Relaxed structures from a DFT study of AlMe3 adsorbed on bare Au(111)

They can include metastable forms and reference structures, such as a clean host or a free molecule. Learned potentials proposed many of the starting structures, and made any amorphous part.

A slab (AlAu64C3H9), relaxed in r2SCAN+rVV10 with the first 32 atoms held:
77
Lattice="11.5975 0 0 -5.7987 10.0437 0 0 0 28" pbc="T T F"
Au 0 1.674 5
Au 2.899 1.674 5
Au 5.799 1.674 5
Au 8.698 1.674 5
Au -1.45 4.185 5
Au 1.45 4.185 5
Au 4.349 4.185 5
Au 7.248 4.185 5
Au -2.899 6.696 5
Au 0 6.696 5
Au 2.899 6.696 5
Au 5.799 6.696 5
Au -4.349 9.207 5
Au -1.45 9.207 5
Au 1.45 9.207 5
Au 4.349 9.207 5
Au 1.45 0.837 7.367
Au 4.349 0.837 7.367
Au 7.248 0.837 7.367
Au 10.148 0.837 7.367
Au 0 3.348 7.367
Au 2.899 3.348 7.367
Au 5.799 3.348 7.367
Au 8.698 3.348 7.367
Au -1.45 5.859 7.367
Au 1.45 5.859 7.367
Au 4.349 5.859 7.367
Au 7.248 5.859 7.367
Au -2.899 8.37 7.367
Au 0 8.37 7.367
Au 2.899 8.37 7.367
Au 5.799 8.37 7.367
Au 2.839 0.028 9.697
Au 5.743 0.032 9.714
Au 8.645 0.031 9.714
Au 11.552 0.029 9.697
Au 4.292 2.546 9.706
Au 7.195 2.545 9.715
Au 10.095 2.541 9.705
Au 5.74 5.057 9.704
Au 8.646 5.057 9.7
Au -1.5 7.553 9.706
Au 1.396 7.565 9.703
Au 4.294 7.557 9.709
Au 7.193 7.564 9.708
Au 1.389 2.579 9.772
Au -0.028 5.037 9.783
Au 2.808 5.037 9.782
Au -0.117 1.673 12.064
Au 2.855 1.671 12.058
Au 5.73 1.718 12.108
Au 8.605 1.716 12.111
Au -1.583 4.21 12.068
Au 4.323 4.217 12.079
Au 7.168 4.236 12.111
Au -2.983 6.742 12.088
Au 5.729 6.745 12.092
Au -0.09 6.798 12.089
Au 2.831 6.796 12.081
Au -4.428 9.241 12.102
Au -1.538 9.254 12.098
Au 1.367 9.289 12.105
Au 4.276 9.256 12.096
Au 1.38 4.188 12.332
Al 1.419 5.987 14.256
H 1.779 2.777 14.471
C 1.264 3.736 14.514
H 0.224 3.586 14.794
H -1.161 6.031 14.833
H 3.965 5.929 14.909
H 3.336 7.569 15.047
C -0.244 6.511 15.182
C 3.085 6.515 15.184
H -0.407 7.591 15.165
H 1.795 4.259 15.329
H -0.095 6.221 16.232
H 2.9 6.366 16.257

A slab (AlAu64C3H9), relaxed in r2SCAN+rVV10 with the first 32 atoms held:
77
Lattice="11.5975 0 0 -5.7987 10.0437 0 0 0 28" pbc="T T F"
Au 0 1.674 5
Au 2.899 1.674 5
Au 5.799 1.674 5
Au 8.698 1.674 5
Au -1.45 4.185 5
Au 1.45 4.185 5
Au 4.349 4.185 5
Au 7.248 4.185 5
Au -2.899 6.696 5
Au 0 6.696 5
Au 2.899 6.696 5
Au 5.799 6.696 5
Au -4.349 9.207 5
Au -1.45 9.207 5
Au 1.45 9.207 5
Au 4.349 9.207 5
Au 1.45 0.837 7.367
Au 4.349 0.837 7.367
Au 7.248 0.837 7.367
Au 10.148 0.837 7.367
Au 0 3.348 7.367
Au 2.899 3.348 7.367
Au 5.799 3.348 7.367
Au 8.698 3.348 7.367
Au -1.45 5.859 7.367
Au 1.45 5.859 7.367
Au 4.349 5.859 7.367
Au 7.248 5.859 7.367
Au -2.899 8.37 7.367
Au 0 8.37 7.367
Au 2.899 8.37 7.367
Au 5.799 8.37 7.367
Au 2.839 0.034 9.711
Au 5.743 0.034 9.711
Au 8.645 0.031 9.706
Au 11.536 0.031 9.707
Au 1.39 2.542 9.71
Au 4.291 2.545 9.717
Au 7.191 2.543 9.711
Au 10.089 2.555 9.726
Au -0.063 5.058 9.729
Au 2.843 5.058 9.71
Au 5.739 5.057 9.71
Au 8.641 5.058 9.732
Au -1.509 7.564 9.732
Au 1.383 7.562 9.726
Au 4.291 7.571 9.706
Au 7.198 7.562 9.725
Au -0.082 1.714 12.091
Au 2.813 1.726 12.107
Au 5.711 1.725 12.105
Au 8.606 1.713 12.089
Au -1.537 4.224 12.126
Au 1.385 4.222 12.083
Au 4.261 4.234 12.107
Au 7.137 4.223 12.085
Au 2.824 6.747 12.09
Au 5.699 6.747 12.091
Au -3 6.754 12.128
Au -0.078 6.752 12.125
Au -4.443 9.268 12.091
Au -1.538 9.285 12.085
Au 1.37 9.267 12.089
Au 4.264 9.256 12.102
Al -1.541 5.912 14.429
H -0.679 3.4 14.833
H 9.144 3.416 14.827
H 1.071 6.358 14.84
H 7.446 6.431 14.825
H 0.214 7.911 14.822
H -3.24 7.953 14.834
C -1.562 4.01 15.036
C 0.115 6.846 15.038
C -3.18 6.881 15.034
H -1.563 4.204 16.123
H -3.013 6.774 16.119
H -0.061 6.764 16.125

A slab (AlAu64C3H9), relaxed in r2SCAN+rVV10 with the first 32 atoms held:
77
Lattice="11.5975 0 0 -5.7987 10.0437 0 0 0 28" pbc="T T F"
Au 0 1.674 5
Au 2.899 1.674 5
Au 5.799 1.674 5
Au 8.698 1.674 5
Au -1.45 4.185 5
Au 1.45 4.185 5
Au 4.349 4.185 5
Au 7.248 4.185 5
Au -2.899 6.696 5
Au 0 6.696 5
Au 2.899 6.696 5
Au 5.799 6.696 5
Au -4.349 9.207 5
Au -1.45 9.207 5
Au 1.45 9.207 5
Au 4.349 9.207 5
Au 1.45 0.837 7.367
Au 4.349 0.837 7.367
Au 7.248 0.837 7.367
Au 10.148 0.837 7.367
Au 0 3.348 7.367
Au 2.899 3.348 7.367
Au 5.799 3.348 7.367
Au 8.698 3.348 7.367
Au -1.45 5.859 7.367
Au 1.45 5.859 7.367
Au 4.349 5.859 7.367
Au 7.248 5.859 7.367
Au -2.899 8.37 7.367
Au 0 8.37 7.367
Au 2.899 8.37 7.367
Au 5.799 8.37 7.367
Au 2.847 0.032 9.724
Au 5.734 0.032 9.724
Au 8.64 0.034 9.709
Au 11.537 0.035 9.708
Au 1.387 2.543 9.707
Au 4.29 2.546 9.714
Au 7.195 2.542 9.708
Au 10.09 2.544 9.709
Au -0.059 5.063 9.723
Au 2.841 5.055 9.714
Au 5.739 5.055 9.714
Au 8.638 5.062 9.724
Au -1.51 7.568 9.739
Au 1.384 7.564 9.723
Au 4.29 7.572 9.707
Au 7.194 7.563 9.723
Au -0.088 1.725 12.104
Au 2.809 1.736 12.089
Au 5.714 1.736 12.089
Au 8.611 1.724 12.103
Au -1.536 4.21 12.087
Au 1.369 4.229 12.091
Au 4.259 4.237 12.107
Au 7.153 4.228 12.089
Au -2.999 6.746 12.128
Au -0.086 6.746 12.128
Au 2.821 6.743 12.091
Au 5.699 6.743 12.089
Au -4.462 9.272 12.087
Au -1.543 9.268 12.128
Au 1.385 9.269 12.087
Au 4.261 9.258 12.104
Al -1.523 7.576 14.443
H 3.407 0.046 14.839
H 5.18 0.027 14.832
H 0.195 5.55 14.837
H 8.348 5.556 14.829
H 1.087 7.084 14.839
H 7.461 7.092 14.84
C -3.172 6.624 15.043
C 0.122 6.619 15.047
C -1.511 9.479 15.044
H -3.005 6.711 16.131
H -0.045 6.715 16.134
H -1.508 9.29 16.132

A slab (AlAu64C3H9), relaxed in r2SCAN+rVV10 with the first 32 atoms held:
77
Lattice="11.5975 0 0 -5.7987 10.0437 0 0 0 28" pbc="T T F"
Au 0 1.674 5
Au 2.899 1.674 5
Au 5.799 1.674 5
Au 8.698 1.674 5
Au -1.45 4.185 5
Au 1.45 4.185 5
Au 4.349 4.185 5
Au 7.248 4.185 5
Au -2.899 6.696 5
Au 0 6.696 5
Au 2.899 6.696 5
Au 5.799 6.696 5
Au -4.349 9.207 5
Au -1.45 9.207 5
Au 1.45 9.207 5
Au 4.349 9.207 5
Au 1.45 0.837 7.367
Au 4.349 0.837 7.367
Au 7.248 0.837 7.367
Au 10.148 0.837 7.367
Au 0 3.348 7.367
Au 2.899 3.348 7.367
Au 5.799 3.348 7.367
Au 8.698 3.348 7.367
Au -1.45 5.859 7.367
Au 1.45 5.859 7.367
Au 4.349 5.859 7.367
Au 7.248 5.859 7.367
Au -2.899 8.37 7.367
Au 0 8.37 7.367
Au 2.899 8.37 7.367
Au 5.799 8.37 7.367
Au 2.837 0.031 9.707
Au 5.74 0.034 9.714
Au 8.645 0.03 9.708
Au 11.54 0.033 9.709
Au 4.292 2.544 9.714
Au 7.189 2.544 9.714
Au 1.391 2.551 9.723
Au 10.088 2.55 9.724
Au -0.06 5.056 9.739
Au 2.834 5.052 9.723
Au 5.74 5.06 9.707
Au 8.644 5.051 9.724
Au -1.502 7.564 9.724
Au 1.385 7.564 9.725
Au 4.291 7.566 9.709
Au 7.189 7.567 9.708
Au -0.086 1.698 12.087
Au 2.82 1.717 12.09
Au 5.71 1.724 12.107
Au 8.603 1.715 12.089
Au -1.549 4.233 12.129
Au 1.364 4.233 12.128
Au 4.271 4.231 12.091
Au 7.15 4.231 12.089
Au 5.711 6.746 12.104
Au -3.012 6.76 12.087
Au -0.093 6.756 12.131
Au 2.835 6.756 12.088
Au -4.437 9.256 12.104
Au -1.54 9.267 12.089
Au 1.366 9.267 12.089
Au 4.262 9.256 12.102
Al -0.073 5.064 14.442
H 1.653 3.04 14.83
H 9.784 3.054 14.834
H 2.54 4.575 14.834
H -0.957 7.568 14.844
H 0.817 7.575 14.819
H 8.914 4.598 14.852
C 1.576 4.108 15.041
C -0.065 6.97 15.038
C -1.723 4.12 15.051
H -1.553 4.201 16.138
H 1.41 4.201 16.128
H -0.047 6.78 16.125

The free adsorbate (AlC3H9), relaxed in r2SCAN+rVV10:
13
AlC3H9
Al -0.002 0.002 -0.001
C -1.665 1.015 0.16
H -2.284 0.634 0.978
H -2.274 0.91 -0.743
H -1.518 2.084 0.33
C 1.719 0.922 0.074
H 1.889 1.34 1.072
H 1.751 1.776 -0.611
H 2.571 0.28 -0.156
C -0.056 -1.936 -0.235
H 0.542 -2.443 0.528
H -1.061 -2.359 -0.201
H 0.387 -2.224 -1.195

A slab (AlAu64C3H9), relaxed in rev-vdW-DF2 with the first 32 atoms held:
77
Lattice="11.688 0 0 -5.844 10.1221 0 0 0 28.2184" pbc="T T F"
Au 0 1.687 5.039
Au 2.922 1.687 5.039
Au 5.844 1.687 5.039
Au 8.766 1.687 5.039
Au -1.461 4.218 5.039
Au 1.461 4.218 5.039
Au 4.383 4.218 5.039
Au 7.305 4.218 5.039
Au -2.922 6.748 5.039
Au 0 6.748 5.039
Au 2.922 6.748 5.039
Au 5.844 6.748 5.039
Au -4.383 9.279 5.039
Au -1.461 9.279 5.039
Au 1.461 9.279 5.039
Au 4.383 9.279 5.039
Au 1.461 0.844 7.425
Au 4.383 0.844 7.425
Au 7.304 0.844 7.425
Au 10.227 0.844 7.425
Au 0 3.374 7.425
Au 2.922 3.374 7.425
Au 5.844 3.374 7.425
Au 8.766 3.374 7.425
Au -1.461 5.905 7.425
Au 1.461 5.905 7.425
Au 4.383 5.905 7.425
Au 7.304 5.905 7.425
Au -2.922 8.435 7.425
Au 0 8.435 7.425
Au 2.922 8.435 7.425
Au 5.844 8.435 7.425
Au 2.862 0.027 9.772
Au 5.789 0.032 9.789
Au 8.713 0.031 9.79
Au 11.642 0.028 9.774
Au 1.401 2.6 9.848
Au 4.327 2.566 9.781
Au 7.253 2.564 9.791
Au 10.176 2.56 9.78
Au 5.785 5.095 9.78
Au 8.716 5.095 9.777
Au -1.511 7.611 9.78
Au 1.409 7.622 9.778
Au 4.328 7.615 9.785
Au 7.25 7.621 9.784
Au -0.023 5.075 9.861
Au 2.83 5.075 9.859
Au 2.879 1.684 12.146
Au -0.115 1.687 12.155
Au 5.777 1.73 12.199
Au 8.675 1.728 12.204
Au -1.588 4.242 12.162
Au 4.356 4.25 12.171
Au 7.227 4.267 12.202
Au -3.004 6.792 12.179
Au -0.087 6.849 12.181
Au 2.853 6.844 12.175
Au 5.775 6.795 12.185
Au -4.461 9.312 12.194
Au -1.548 9.325 12.19
Au 4.311 9.326 12.19
Au 1.38 9.358 12.198
Au 1.395 4.22 12.468
Al 1.393 6.083 14.369
H 1.832 2.766 14.595
C 1.329 3.74 14.631
H 0.289 3.615 14.951
H -1.192 5.974 14.963
H 3.959 6.11 15.035
H 3.227 7.716 15.242
C -0.291 6.479 15.338
C 3.041 6.636 15.334
H 1.905 4.3 15.396
H -0.497 7.56 15.366
H -0.119 6.146 16.379
H 2.854 6.424 16.404

A slab (AlAu64C3H9), relaxed in vdW-DF2 with the first 32 atoms held:
77
Lattice="12.3119 0 0 -6.1559 10.6624 0 0 0 29.7248" pbc="T T F"
Au 0 1.777 5.308
Au 3.078 1.777 5.308
Au 6.156 1.777 5.308
Au 9.234 1.777 5.308
Au -1.539 4.443 5.308
Au 1.539 4.443 5.308
Au 4.617 4.443 5.308
Au 7.694 4.443 5.308
Au -3.078 7.109 5.308
Au 0 7.109 5.308
Au 3.078 7.109 5.308
Au 6.156 7.109 5.308
Au -4.617 9.774 5.308
Au -1.539 9.774 5.308
Au 1.539 9.774 5.308
Au 4.617 9.774 5.308
Au 1.539 0.889 7.821
Au 4.617 0.889 7.821
Au 7.694 0.889 7.821
Au 10.773 0.889 7.821
Au 0 3.554 7.821
Au 3.078 3.554 7.821
Au 6.156 3.554 7.821
Au 9.234 3.554 7.821
Au -1.539 6.22 7.821
Au 1.539 6.22 7.821
Au 4.617 6.22 7.821
Au 7.694 6.22 7.821
Au -3.078 8.886 7.821
Au 0 8.886 7.821
Au 3.078 8.886 7.821
Au 6.156 8.886 7.821
Au 6.105 0.008 10.283
Au 12.264 0.011 10.287
Au 3.022 0.06 10.299
Au 7.636 2.688 10.292
Au 10.737 2.69 10.283
Au 1.553 2.768 10.29
Au 4.521 2.766 10.289
Au 5.985 5.346 10.289
Au 0.081 5.354 10.274
Au 9.185 5.368 10.269
Au 1.57 7.904 10.298
Au 4.5 7.915 10.301
Au -1.585 8.028 10.274
Au 7.635 8.026 10.272
Au 3.035 10.642 10.293
Au 1.476 4.507 12.74
Au -0.096 1.794 12.791
Au 6.107 1.786 12.786
Au 9.163 1.79 12.815
Au -1.623 4.478 12.768
Au 4.576 4.492 12.77
Au 7.646 4.474 12.779
Au -3.15 7.15 12.83
Au -0.121 7.167 12.753
Au 6.135 7.177 12.769
Au -1.621 9.816 12.835
Au 1.469 9.774 12.787
Au 4.546 9.794 12.832
Au 3.006 1.775 12.865
Au -4.691 9.822 12.857
Au 3.027 7.093 12.963
Au 2.995 3.895 15.142
Al 3.052 6.482 15.538
H 5.645 6.442 15.843
H 0.461 6.551 15.841
H 1.195 8.113 16.232
C 4.806 6.947 16.328
C 1.319 7.028 16.321
H 4.973 8.026 16.254
C 2.975 3.559 17.25
H 2.929 2.477 17.358
H 4.81 6.677 17.39
H 1.303 6.773 17.387
H 2.096 4.03 17.682
H 3.891 3.954 17.684

A slab (Au64), relaxed in vdW-DF2 with the first 32 atoms held:
64
Lattice="12.3119 0 0 -6.1559 10.6624 0 0 0 29.7248" pbc="T T F"
Au 0 1.777 5.308
Au 3.078 1.777 5.308
Au 6.156 1.777 5.308
Au 9.234 1.777 5.308
Au -1.539 4.443 5.308
Au 1.539 4.443 5.308
Au 4.617 4.443 5.308
Au 7.694 4.443 5.308
Au -3.078 7.109 5.308
Au 0 7.109 5.308
Au 3.078 7.109 5.308
Au 6.156 7.109 5.308
Au -4.617 9.774 5.308
Au -1.539 9.774 5.308
Au 1.539 9.774 5.308
Au 4.617 9.774 5.308
Au 1.539 0.889 7.821
Au 4.617 0.889 7.821
Au 7.694 0.889 7.821
Au 10.773 0.889 7.821
Au 0 3.554 7.821
Au 3.078 3.554 7.821
Au 6.156 3.554 7.821
Au 9.234 3.554 7.821
Au -1.539 6.22 7.821
Au 1.539 6.22 7.821
Au 4.617 6.22 7.821
Au 7.694 6.22 7.821
Au -3.078 8.886 7.821
Au 0 8.886 7.821
Au 3.078 8.886 7.821
Au 6.156 8.886 7.821
Au 6.111 0.013 10.273
Au 9.197 0.009 10.277
Au 12.277 0.014 10.277
Au 3.035 0.055 10.277
Au -1.564 2.709 10.279
Au 7.625 2.706 10.284
Au 1.577 2.799 10.349
Au 5.991 5.348 10.286
Au 0.072 5.357 10.262
Au 9.188 5.368 10.267
Au 1.546 7.925 10.276
Au 4.521 7.924 10.285
Au -1.572 8.011 10.275
Au 7.645 8.006 10.271
Au 4.49 2.814 10.35
Au 6.107 1.798 12.749
Au 3.019 7.041 12.733
Au 3.004 1.495 12.824
Au -0.09 1.788 12.753
Au 9.175 1.768 12.822
Au -1.682 4.473 12.805
Au 7.737 4.462 12.813
Au 1.248 4.615 12.801
Au -3.133 7.143 12.847
Au -0.066 7.222 12.816
Au 6.11 7.236 12.824
Au -4.731 9.719 12.845
Au -1.536 9.728 12.836
Au 1.505 9.812 12.803
Au 4.52 9.807 12.804
Au 4.833 4.635 12.866
Au 3.012 3.576 14.685
